Relaxed structures: P6/mmm LaGa2(10-11) on P6/mmm NdGa2(10-11)

1 cell of LaGa2(10-11) on 1 of NdGa2(10-11), with [1-210] along [1-210]; the film is strained by −1.2% and −2.7% in the plane and +1.4% along its normal. The learned potential PET-MAD placed the film on the substrate, for up to three pairs of terminations. DFT then relaxed up to 6 Å on each side of the interface, with the rest of the substrate held and the rest of the film rigid, and the same atoms of each slab alone.

The interface (20 Ga, 5 La and 5 Nd atoms), relaxed in r2SCAN+rVV10:
30
Lattice="4.232 0 0 -2.116 5.6444 0 0 0 40.32" pbc="T T F"
Ga 2.109 3.839 7.05
Nd -0.005 1.673 7.271
Ga -0.006 4.878 7.779
Ga 2.111 1.019 9.57
Nd 2.122 4.206 10.252
Ga -0.006 1.763 10.608
Ga 0 3.311 12.553
Nd 2.116 0.885 13.018
Ga 2.116 4.104 13.482
Ga 0.002 0.036 15.35
Nd 0.001 3.259 15.816
Ga 2.116 0.831 16.286
Ga 2.116 2.406 18.154
Nd 2.117 5.636 18.624
Ga -0.002 3.214 19.088
Ga 0.001 4.77 20.977
La 2.116 2.333 21.468
Ga 2.115 5.557 21.942
Ga -0.001 1.453 23.87
La -0.001 4.672 24.338
Ga 2.113 2.244 24.829
Ga 2.115 3.779 26.749
La 0 1.342 27.233
Ga -0.001 4.55 27.718
Ga 2.112 0.543 29.592
La 2.122 3.691 29.991
Ga -0.004 1.181 30.712
Ga 0 3.043 32.438
La 2.115 0.589 32.98
Ga 2.116 4.067 33.218

The slab of P6/mmm NdGa2(10-11) alone (10 Ga and 5 Nd atoms), relaxed in r2SCAN+rVV10:
15
Lattice="4.232 0 0 -2.116 5.6444 0 0 0 25.6" pbc="T T F"
Ga 2.109 3.839 6.821
Nd -0.005 1.673 7.042
Ga -0.006 4.878 7.551
Ga 2.111 1.019 9.341
Nd 2.122 4.206 10.023
Ga -0.006 1.763 10.38
Ga 0 3.311 12.325
Nd 2.116 0.885 12.789
Ga 2.116 4.104 13.254
Ga -0.002 0.074 15.088
Nd -0.003 3.227 15.546
Ga 2.115 0.814 16.093
Ga 2.115 2.507 17.929
Nd -0.002 0.061 18.363
Ga 0.001 3.548 18.695

The strained slab of P6/mmm LaGa2(10-11) alone (10 Ga and 5 La atoms), relaxed in r2SCAN+rVV10:
15
Lattice="4.232 0 0 -2.116 5.6444 0 0 0 25.6" pbc="T T F"
Ga 0.014 4.466 6.729
La 2.132 2.266 6.981
Ga 2.13 5.45 7.561
Ga 0.011 1.548 9.359
La 0.013 4.725 9.949
Ga 2.128 2.243 10.418
Ga 2.128 3.812 12.315
La 0.012 1.375 12.799
Ga 0.011 4.584 13.284
Ga 2.125 0.577 15.158
La 2.134 3.724 15.556
Ga 0.009 1.215 16.277
Ga 0.013 3.076 18.004
La 2.128 0.622 18.546
Ga 2.128 4.1 18.783
